Relaxed structures: amorphous Si41.5Al40.5Mg18 oxide

A learned potential made each cell by melting and quenching, and set its density. DFT then relaxed only the atoms.

A cell of the glass (Al12Mg5O49Si13), relaxed in r2SCAN:
79
Lattice="10.106 0 0 0 10.106 0 0 0 10.106" pbc="T T T"
Mg 4.164 6.246 0.015
O 9.572 6.048 0.218
Si 7.559 9.522 0.33
O 2.136 6.543 0.36
Mg 5.596 1.466 0.757
O 1.549 8.916 0.797
O 1.369 3.83 0.962
Al 5.881 4.304 1.018
Si 0.013 2.773 1.121
O 6.106 9.481 1.134
O 4.124 4.614 1.269
O 8.798 9.615 1.309
O 4.176 7.714 1.43
O 0.802 1.439 1.479
O 3.793 1.752 1.518
Al 3.045 3.298 1.709
Al 2.461 7.672 1.74
Al 0.328 9.934 1.681
O 6.429 2.775 1.939
Si 5.258 8.625 2.282
O 9.26 3.302 2.367
O 6.95 5.104 2.431
Al 7.648 3.49 2.904
O 6.316 7.639 2.959
O 4.466 9.583 3.245
Mg 3.669 1.18 3.436
O 2.013 7.534 3.425
O 0.347 9.603 3.442
O 2.759 3.091 3.511
Si 7.2 6.39 3.466
O 8.741 6.699 3.543
Mg 0.034 7.678 4.196
O 3.285 5.553 4.344
O 8.622 1.047 4.593
O 7.378 3.254 4.746
Si 9.959 0.187 4.823
Si 3.215 3.998 4.767
O 6.616 5.889 4.896
Si 2.513 6.863 4.855
O 4.688 3.565 5.214
O 6.246 0.969 5.539
Al 6.165 4.385 5.509
Si 7.629 1.827 5.596
O 1.078 6.618 5.575
O 3.539 0.94 5.687
O 0.898 1.038 5.654
O 9.666 8.961 5.775
O 3.462 7.698 5.866
O 2.193 3.955 6.054
Si 4.951 0.762 6.467
Al 2.148 0.918 6.833
O 8.09 2.167 7.085
Mg 0.125 5.905 7.059
Si 4.349 7.921 7.227
O 4.898 9.449 7.224
O 6.219 4.314 7.33
O 5.596 6.955 7.349
Al 0.08 9.24 7.432
O 4.988 1.898 7.614
Si 2.296 3.746 7.668
O 1.814 9.516 7.77
O 2.053 2.214 7.985
O 8.37 6.153 7.975
Si 5.178 3.357 8.234
O 3.765 4.212 8.241
Al 6.6 5.879 8.206
O 1.218 4.816 8.336
O 0.228 7.676 8.447
O 9.429 0.188 8.459
O 3.456 7.631 8.591
Al 8.531 1.611 8.728
Si 8.953 7.034 9.247
Al 1.918 8.303 9.185
O 7.209 0.782 9.629
O 7.814 8.113 9.593
O 5.743 3.125 9.69
O 9.32 2.767 9.818
O 6.059 5.667 9.846
Al 1.007 5.26 10.095

A cell of the glass (Al12Mg6O48Si12), relaxed in r2SCAN:
78
Lattice="10.0327 0 0 0 10.0327 0 0 0 10.0327" pbc="T T T"
Al 4.693 5.592 0.037
Si 0.772 9.216 0.171
O 5.61 7.064 0.305
O 6.164 4.238 0.355
O 4.869 0.031 0.757
O 0.803 2.704 0.761
O 0.517 7.756 0.777
Al 7.134 7.55 0.873
O 8.358 6.24 1.066
O 0.06 0.226 1.261
Al 2.233 4.432 1.42
O 3.643 5.56 1.518
Mg 7.7 4.163 1.595
Si 9.952 1.812 1.717
O 8.371 2.11 1.653
O 0.704 5.289 1.68
Si 9.861 6.604 1.696
Mg 7.718 0.272 2.072
O 7.394 8.366 2.405
Si 4.695 9.841 2.366
O 4.378 8.299 2.577
O 2.42 3.504 2.918
Al 4.133 6.555 2.913
O 6.059 0.576 3.087
O 3.777 0.881 3.241
O 9.616 7.274 3.176
O 5.498 5.619 3.426
O 0.306 1.979 3.463
O 7.637 4.114 3.531
Si 8.374 8.195 3.705
O 8.775 9.812 3.888
Si 1.547 3.067 4.139
O 2.901 6.529 4.11
Si 5.061 1.422 4.201
O 5.397 3.001 4.336
Si 6.217 4.488 4.275
Al 9.392 1.063 4.869
O 0.667 4.124 4.989
O 7.691 7.654 5.001
Mg 8.66 4.147 5.212
O 2.304 2.157 5.28
O 5.094 0.625 5.592
O 6.74 5.062 5.718
Si 3.022 6.72 5.684
O 8.446 2.181 5.915
O 0.454 0.521 6.135
O 4.198 7.73 6.111
O 1.471 7.126 6.227
Al 7.709 6.527 6.331
O 2.974 5.258 6.429
Al 0.879 5.358 6.397
O 9.186 5.612 6.367
Si 1.908 1.229 6.543
Al 4.409 9.379 6.577
O 2.703 9.864 6.718
Mg 1.038 8.775 7.049
Si 8.223 2.124 7.588
O 7.729 7.642 7.69
O 7.548 0.649 8.032
O 2.098 1.922 8.005
O 7.126 3.253 7.993
O 1.166 4.616 7.978
Al 2.952 5.003 8.249
O 4.829 9.504 8.299
O 9.559 2.408 8.385
O 4.742 4.49 8.451
Al 8.246 9.051 8.462
O 10.005 9.195 8.735
Al 1.055 3.136 8.981
Si 5.855 3.451 8.98
O 3.385 6.489 9.087
O 5.287 1.941 9.215
Al 6.027 0.299 9.288
Mg 3.421 1.08 9.315
Mg 3.992 8.223 9.704
O 2.62 3.867 9.779
O 2.316 9.531 9.9
O 7.351 9.206 10.027

A cell of the glass (Al12Mg5O49Si13), relaxed in r2SCAN:
79
Lattice="10.106 0 0 0 10.106 0 0 0 10.106" pbc="T T T"
O 8.103 0.319 0.51
O 5.73 1.527 0.526
Al 1.569 2.9 0.625
O 0.503 7.063 0.819
O 1.548 4.589 0.923
O 7.093 7.351 1.081
O 3.184 2.26 1.174
Mg 6.597 9.306 1.151
O 0.209 2.259 1.473
Al 8.937 3.365 1.512
Mg 9.796 0.326 1.613
Si 0.732 5.713 1.682
O 9.257 5.121 1.825
Al 7.794 6.22 2.254
O 7.782 2.601 2.429
O 6.451 5.131 2.411
O 4.055 0.275 2.732
Al 3.617 1.951 2.914
O 6.611 10.103 2.909
O 3.538 7.656 2.999
O 1.43 6.041 3.088
O 1.65 9.55 3.062
Al 6.585 1.761 3.228
O 5.156 2.86 3.217
O 3.922 5.108 3.352
Si 3.194 9.191 3.376
Si 5.415 4.527 3.451
O 9.273 10.092 3.522
O 8.59 6.941 3.613
Si 2.9 6.32 3.775
O 2.559 2.319 4.192
Al 7.71 9.983 4.24
Al 0.6 9.787 4.431
O 7.13 1.417 4.91
O 6.117 4.7 4.906
O 3.38 9.228 5.015
Si 9.001 7.446 5.06
O 2.742 6.485 5.329
O 0.322 8.238 5.26
O 7.786 8.612 5.348
O 1.03 0.783 5.692
Si 2.172 1.926 5.708
O 8.966 6.44 6.3
Si 4.007 9.825 6.368
O 3.524 1.266 6.457
O 1.669 3.227 6.52
Si 6.087 5.116 6.467
Mg 7.028 2.136 6.649
Mg 1.787 7.523 6.566
O 5.585 9.645 6.6
O 6.197 6.695 6.772
Al 6.749 8.356 6.799
O 4.679 4.55 7.01
O 7.202 4.083 7.177
O 3.328 8.818 7.529
Si 1.351 3.806 8.004
Al 9.007 6.97 7.966
O 8.023 8.458 8.022
O 9.996 4.516 8.094
O 7.688 1.377 8.242
O 0.595 7.495 8.302
O 2.538 4.901 8.387
Si 4.135 4.586 8.532
Al 8.324 4.34 8.554
Mg 8.884 9.994 8.854
O 1.439 2.581 9.048
O 7.885 6.012 8.989
O 4.317 3.04 9.053
Si 3.844 8.915 9.125
O 3.743 0.398 9.44
O 5.039 5.583 9.414
O 5.344 8.362 9.466
Al 6.307 6.76 9.696
Si 1.06 8.077 9.794
Al 7.335 1.743 9.928
O 2.687 8.099 9.894
O 8.126 3.35 10.002
O 0.38 9.513 9.986
Si 4.253 1.799 10.063

A cell of the glass (Al12Mg6O48Si12), relaxed in r2SCAN:
78
Lattice="10.0327 0 0 0 10.0327 0 0 0 10.0327" pbc="T T T"
Mg 0.276 4.673 0.045
Si 4.71 3.023 0.334
O 1.964 0.58 0.369
O 0.479 2.771 0.379
O 3.137 3.65 0.601
Al 9.477 1.484 1.096
Mg 7.284 3.954 1.134
O 1.421 5.537 1.41
O 7.906 2.074 1.649
O 1.265 8.384 1.667
O 5.27 2.634 1.768
Si 2.684 4.653 1.944
Al 1.922 9.956 2
O 3.988 5.538 2.255
Al 0.787 6.92 2.445
O 0.464 0.87 2.586
Al 6.445 1.572 2.556
O 5.88 9.994 2.607
O 6.428 6.438 2.725
O 9.1 6.771 2.666
O 3.243 0.171 3.022
O 2.175 3.639 3.059
O 7.924 4.439 3.163
Si 4.905 6.385 3.348
Si 7.867 6.073 3.377
O 4.396 7.909 3.416
Si 4.626 9.514 3.515
O 1.571 6.468 3.943
Si 0.076 0.834 4.226
O 6.375 2.313 4.243
O 8.903 1.827 4.313
Al 7.92 3.187 4.441
Al 2.287 3.118 4.667
O 4.897 5.634 4.744
O 9.939 9.401 4.774
O 7.873 6.477 5.025
O 4.896 10.032 5.03
O 1.291 1.645 5.155
Al 5.109 1.704 5.36
O 3.719 2.679 5.381
Si 1.755 6.289 5.489
O 1.771 4.541 5.846
O 8.451 4.041 5.871
Mg 9.077 8.257 6.038
O 3.079 6.805 6.226
Si 7.718 5.4 6.302
O 0.554 6.937 6.398
Al 4.756 5.846 6.512
O 6.291 4.859 6.814
Al 1.638 1.182 6.884
O 5.483 1.789 7.127
O 5.396 7.402 7.19
O 3.164 0.399 7.316
Mg 3.64 8.367 7.419
Si 2.319 4.24 7.456
O 8.34 6.247 7.536
O 0.265 0.393 7.571
O 3.824 4.672 7.568
O 7.988 9.237 7.585
O 1.929 2.686 7.932
Mg 6.69 3.183 7.899
Si 4.526 0.902 8.08
Al 1.058 6.858 8.127
O 8.087 1.902 8.241
Al 6.446 8.395 8.19
Si 8.819 0.507 8.305
O 1.319 5.121 8.405
O 2.138 8.074 8.584
O 5.217 9.596 8.595
Si 8.313 6.51 9.192
O 9.81 7.187 9.322
O 4.053 1.854 9.374
O 7.085 7.451 9.511
O 5.912 3.769 9.646
Al 2.064 2.208 9.811
Mg 0.885 8.966 9.792
O 9.246 0.184 9.897
O 8.412 5.105 10.006

A cell of the glass (Al12Mg5O49Si13), relaxed in r2SCAN:
79
Lattice="10.106 0 0 0 10.106 0 0 0 10.106" pbc="T T T"
O 0.61 4.124 0.193
O 7.971 3.547 0.391
Si 9.137 4.649 0.361
Si 1.347 2.645 0.474
O 1.649 8.212 0.556
O 2.936 2.866 0.989
O 4.936 5.015 1.131
O 5.582 2.551 1.189
Al 6.51 1.091 1.407
Mg 3.518 0.495 1.46
O 0.51 1.885 1.609
Si 4.353 3.504 1.575
O 8.773 5.631 1.578
Mg 8.389 7.592 1.662
O 9.693 9.179 1.903
Si 1.15 8.595 2.034
Mg 6.898 5.027 2.147
O 5.272 0.258 2.434
Al 9.636 0.768 2.504
O 7.908 1.311 2.635
O 2.149 9.755 2.621
O 6.725 7.02 2.675
O 1.017 7.339 3.058
O 4.162 3.498 3.151
O 6.798 3.792 3.891
Si 5.081 0.104 4.059
O 0.176 0.444 4.129
Al 7.391 2.103 4.159
Si 6.203 7.411 4.162
O 5.079 8.605 4.294
O 3.616 0.885 4.456
Al 1.923 0.048 4.613
Al 3.666 2.753 4.608
Si 1.22 7.258 4.711
O 6.147 1.06 4.77
O 2.012 3.153 4.873
O 5.685 6.017 4.864
O 7.466 8.048 4.928
O 1.791 5.789 5.072
O 2.137 8.501 5.101
O 8.698 2.188 5.338
Si 6.13 4.503 5.261
O 9.872 7.402 5.43
Al 9.705 0.77 5.79
O 4.787 3.619 5.788
Si 1.591 4.362 5.842
Si 8.565 8.059 6.094
O 1.288 0.749 6.31
O 7.262 4.418 6.378
O 0.088 4.347 6.501
Al 8.69 3.449 6.636
O 8.775 9.599 6.597
O 2.474 4.252 7.207
O 8.009 7.182 7.336
O 3.567 1.684 7.63
Al 4.12 3.433 7.605
O 5.532 9.492 7.828
Al 1.961 0.742 7.972
O 8.677 2.417 8.016
Mg 0.962 5.132 8.321
Al 5.039 0.967 8.379
O 5.835 2.523 8.351
O 1.155 6.995 8.371
O 2.738 9.18 8.415
O 4.366 4.728 8.74
O 0.397 9.648 8.746
Mg 8.546 9.748 8.836
Si 7.956 6.703 8.867
O 9.083 5.49 9.039
Si 1.387 8.395 9.024
Al 4.417 8.796 8.97
O 1.481 1.902 9.203
Al 7.405 2.467 9.184
O 6.63 5.924 9.39
Si 5.033 5.771 9.707
O 4.435 7.251 9.731
O 8.222 7.976 9.816
O 4.489 0.218 9.963
O 7.398 0.855 10.008

A cell of the glass (Al12Mg6O48Si12), relaxed in r2SCAN:
78
Lattice="10.0327 0 0 0 10.0327 0 0 0 10.0327" pbc="T T T"
O 2.443 3.926 0.5
O 0.122 5.132 0.497
O 6.629 6.281 0.623
O 0.072 7.767 0.59
Si 0.559 9.289 0.733
Al 3.633 5.282 0.832
O 3.316 1.342 0.943
Si 1.132 4.283 1.436
O 2.051 9.058 1.478
Mg 4.887 2.461 1.553
O 6.414 1.261 1.742
O 4.099 6.795 1.694
O 9.864 0.31 1.754
O 0.467 2.906 1.984
Al 5.842 6.964 1.973
Si 2.968 0.289 2.083
O 4.487 4.243 2.152
O 1.771 5.284 2.57
Mg 2.425 7.299 2.561
Si 0.442 1.48 2.766
O 6.589 8.328 2.811
O 4.274 9.759 2.759
Al 6.006 9.994 2.87
O 1.962 1.024 3.13
O 6.153 5.872 3.388
O 8.854 6.669 3.39
Si 5.086 4.665 3.622
O 9.745 1.51 4.207
O 5.689 3.319 4.228
Al 7.322 7.205 4.253
O 9.74 4.209 4.42
Mg 1.801 4.732 4.535
O 2.643 7.773 4.467
O 6.141 0.555 4.604
O 3.885 5.276 4.607
Si 9.285 5.759 4.627
O 7.974 8.683 5.169
O 0.659 6.279 5.348
Al 4.011 6.951 5.265
O 5.582 7.657 5.254
Al 5.553 2.044 5.387
Mg 9.348 9.954 5.447
Al 9.764 2.86 5.587
O 7.985 5.991 5.577
O 3.872 1.692 5.682
Al 6.382 9.171 5.658
O 1.583 3.109 5.827
Al 1.606 7.61 5.926
O 8.835 1.434 6.499
Si 2.816 2.403 6.624
O 0.938 9.182 6.583
O 3.038 6.915 6.809
O 6.366 2.583 6.936
O 8.895 3.731 7.03
O 6.035 9.55 7.283
Si 7.981 2.441 7.474
Mg 8.391 5.721 7.476
O 2.076 1.383 7.746
O 3.651 3.345 7.672
Si 1.57 9.855 7.981
O 6.648 4.892 8.205
O 0.038 6.507 8.209
Al 5.349 3.649 8.306
O 7.217 7.279 8.358
O 2.818 9.007 8.441
Al 3.256 7.34 8.524
Si 6.278 8.605 8.545
O 4.988 7.519 8.857
O 7.896 1.979 9.002
Si 6.084 6.125 9.164
O 0.591 9.978 9.285
Mg 3.065 2.396 9.403
O 4.641 5.14 9.386
O 5.294 2.427 9.608
Si 0.558 6.47 9.693
O 2.253 6.515 9.747
O 6.531 9.548 9.793
Al 6.652 1.244 9.994
